Relaxed structures from a DFT study of a regular O atom near the interface of amorphous Al2O3 on amorphous InGaZnO4

They can include metastable forms and reference structures, such as a clean host or a free molecule. Learned potentials proposed many of the starting structures, and made any amorphous part.

A reaction's end (Al52Ga20HIn20O158Zn20, charge +1), relaxed in HSE06:
271
Lattice="11 0 0 0 11 0 0 0 25.6374" pbc="T T T"
O 0.255 9.911 0.23
Ga 8.291 3.773 0.281
O 7.594 9.479 0.251
Zn 6.927 0.277 0.459
In 2.594 3.964 0.501
Zn 3.585 0.581 0.58
O 5.678 7.262 0.716
O 8.985 5.34 1.048
Ga 5.69 5.34 1.051
In 10.965 6.121 1.132
In 3.536 7.526 1.119
O 1.375 7.727 1.139
In 9.419 9.068 1.097
O 5.895 3.267 1.155
O 3.841 5.419 1.332
O 3.391 9.798 1.448
O 3.086 2.208 1.593
O 9.049 2.67 1.568
Zn 10.966 2.846 1.613
O 0.436 0.925 1.72
Zn 1.518 9.695 1.78
O 5.768 0.374 2.035
O 0.899 4.43 2.192
Ga 5.905 2.114 2.526
O 9.75 7.497 2.533
O 8.934 10.415 2.696
O 6.368 5.622 2.851
Zn 8.471 5.797 2.89
Ga 10.492 0.257 3.134
In 4.613 10.002 3.129
O 4.223 7.866 3.232
Ga 2.958 1.971 3.388
Zn 8.862 2.823 3.485
O 0.59 9.7 3.542
O 1.21 6.658 3.737
O 7.18 1.941 3.836
O 4.68 2.647 3.838
Ga 10.92 7.926 3.902
O 3.18 0.254 4.027
Zn 4.981 4.686 3.966
Ga 1.363 4.782 3.961
In 6.114 7.407 4.145
O 9.183 4.545 4.218
O 6.215 9.502 4.345
O 10.077 1.488 4.389
O 1.739 2.864 4.364
Zn 2.957 7.091 4.549
In 7.745 10.963 4.476
O 3.198 5.112 4.603
Zn 1.922 10.195 4.95
O 7.939 6.984 4.985
Ga 5.751 2.353 5.484
O 6.135 4.181 5.494
Zn 0.094 2.616 5.658
O 10.715 7.945 5.723
O 0.715 4.637 5.788
O 2.643 8.586 5.773
In 8.113 5.031 5.873
O 5.134 6.769 5.941
O 8.959 10.144 5.948
O 6.786 0.994 6.129
In 2.74 3.888 6.309
O 4.162 2.235 6.537
In 8.682 8.202 6.639
Zn 0.094 6.129 6.768
O 1.093 10.549 6.765
In 4.485 8.422 6.877
Ga 0.921 8.677 7.014
Zn 2.775 0.839 7.093
O 9.798 2.291 7.222
O 1.495 2.408 7.194
Zn 5.578 5.305 7.316
O 9.242 6.243 7.331
O 4.358 10.452 7.307
In 10.086 0.134 7.428
O 7.392 4.344 7.73
O 1.499 7.106 7.72
O 6.831 8.75 7.668
In 6.504 10.867 7.818
O 3.945 4.431 7.933
O 10.273 8.914 8.276
In 8.085 2.516 8.503
Ga 4.39 2.686 8.507
O 8.398 0.274 8.688
O 6.061 1.89 8.708
In 0.223 3.014 8.779
O 4.234 8.297 8.944
Zn 8.368 5.537 8.988
O 3.341 1.128 9.062
O 5.94 6.066 9.229
Ga 3.983 10.213 9.17
O 10.914 0.969 9.415
Zn 2.21 7.405 9.441
O 9.428 3.881 9.587
In 6.306 8.128 9.652
O 2.228 9.714 9.805
Ga 10.034 8.03 9.939
O 5.707 10.363 9.915
Zn 1.663 0.568 10.005
O 1.586 3.926 10.011
O 8.307 7.186 10.125
O 4.459 3.426 10.344
Ga 4.703 5.284 10.346
O 0.434 6.99 10.464
Zn 6.034 1.398 10.609
In 9.354 0.283 10.67
O 7.952 1.829 10.733
O 3.23 6.436 10.738
H 2.576 9.515 10.754
Ga 2.803 3.075 11.177
O 9.786 9.369 11.264
O 2.117 1.448 11.634
In 1.138 5.389 11.628
In 9.137 3.21 11.656
O 3.379 9.328 11.937
O 5.422 5.906 12.005
Zn 7.508 6.439 11.953
Ga 4.217 7.465 12.018
O 5.882 8.442 12.009
O 5.202 1.222 12.293
O 10.941 3.716 12.293
Zn 5.047 10.317 12.376
O 2.793 4.297 12.513
O 8.078 4.723 12.473
O 10.114 1.03 12.564
Ga 0.931 1.24 13.003
Ga 9.813 8.907 13.07
O 8.284 7.811 13.219
Ga 2.267 9.079 13.405
Zn 4.324 4.884 13.454
O 3.253 7.33 13.546
O 0.534 8.27 13.472
Ga 5.945 2.044 13.72
O 0.553 5.635 13.665
O 7.799 2.232 13.778
Ga 6.681 8.46 13.833
O 1.526 10.753 13.905
O 5.861 3.848 14.025
Al 0.045 4.017 14.102
Al 7.723 4.12 14.095
O 6.246 10.213 14.091
O 0.883 2.461 14.322
O 9.495 9.987 14.528
Al 0.609 6.977 14.706
In 9.284 1.101 14.769
O 9.407 3.857 14.855
O 7.434 5.621 15.075
O 3.076 9.227 15.142
O 5.707 7.629 15.25
O 5.325 1.477 15.4
O 4.114 5.701 15.369
Al 3.627 7.506 15.36
O 10.158 7.269 15.637
Al 1.919 10.455 15.668
Al 6.174 10.953 15.698
O 3.051 3.404 15.802
O 1.956 6.777 15.773
Al 5.807 5.723 15.864
O 0.66 4.271 16.03
Al 9.793 9.025 16.012
Al 1.371 2.526 16.068
Al 2.44 5.049 16.09
Al 8.592 6.532 16.106
O 7.826 0.326 16.219
O 2.221 1.019 16.305
O 8.146 8.312 16.33
O 10.484 1.893 16.44
Al 4.579 2.789 16.417
O 0.421 9.703 16.37
Al 9.777 3.586 16.669
O 5.724 4.133 16.802
O 5.498 9.776 16.806
Al 6.486 8.256 16.952
O 8.05 2.829 17.242
O 8.908 5.161 17.212
O 3.945 7.676 17.302
O 6.664 6.433 17.373
Al 7.264 4.338 17.643
O 2.691 10.183 17.685
Al 7.888 1.172 17.773
Al 4.151 9.329 17.848
O 4.263 1.963 17.924
O 2.498 5.215 17.857
O 1.504 2.603 18.044
Al 2.605 1.08 18.139
Al 0.944 9.607 18.084
Al 2.699 6.888 18.326
O 10.302 3.537 18.489
O 1.35 7.97 18.545
O 6.464 0.566 18.631
O 10.175 9.123 18.582
Al 10.867 1.818 18.66
Al 1.133 4.323 18.652
O 6.72 8.528 18.722
O 0.847 0.234 18.829
O 9.308 0.843 18.758
O 0.106 5.772 18.888
Al 9.444 5.081 19.206
Al 7.192 6.819 19.161
O 7.448 4.781 19.341
O 8.93 6.864 19.317
Al 10.682 7.466 19.275
Al 5.096 1.547 19.459
O 4.524 9.377 19.627
Al 9.463 10.332 19.657
Al 6.356 10.005 19.789
O 3.311 0.917 19.872
O 3.435 6.771 19.935
O 1.867 4.265 20.343
O 0.439 1.947 20.445
O 5.965 2.845 20.429
O 5.931 6.428 20.354
O 7.972 10.198 20.495
Al 0.952 0.224 20.714
Al 4.819 7.798 20.737
Al 6.133 4.661 20.788
O 2.043 9.777 20.841
O 5.55 0.399 20.864
O 9.765 4.741 20.933
Al 3.723 10.504 20.915
O 0.094 7.504 20.999
Al 2.928 5.51 21.05
O 10.419 10.407 21.087
Al 1.289 3.026 21.477
O 6.169 8.828 21.455
O 4.358 4.625 21.635
Al 6.587 1.714 21.793
Al 0.039 5.814 21.805
Al 1.647 8.193 21.771
O 3.594 8.243 22.015
Al 7.58 9.644 22.119
O 8.258 2.384 22.219
O 1.802 6.302 22.15
O 7.181 4.9 22.29
Al 8.865 4.241 22.379
O 0.982 0.5 22.52
O 2.683 2.489 22.504
O 0.423 4.002 22.632
O 3.835 10.946 22.711
Al 4.128 3.418 22.907
Al 10.592 10.26 22.865
O 6.975 0.135 22.974
O 9.039 9.097 22.982
O 5.615 2.487 23.085
O 9.763 5.972 23.076
Al 2.454 0.876 23.282
O 0.75 8.88 23.272
Al 4.125 7.929 23.648
Al 6.581 5.798 23.698
O 5.03 6.478 23.656
Al 5.328 10.837 23.653
Al 8.716 1.764 23.826
Al 9.268 7.49 23.766
O 9.979 0.545 24.164
O 9.31 3.569 24.183
O 7.571 7.197 24.21
O 5.351 9.157 24.245
Al 0.101 3.923 24.323
O 4.063 3.528 24.677
O 2.806 8.03 24.775
O 2.129 0.534 24.934
Al 5.716 2.695 24.972
Al 1.03 8.402 25.005
O 5.175 0.871 25.087
O 7.496 1.988 25.115
O 6.694 4.657 25.087
O 1.014 5.114 25.224
O 10.265 7.667 25.229
Al 6.539 8.249 25.207
O 0.546 2.557 25.33
Al 0.429 0.735 25.474
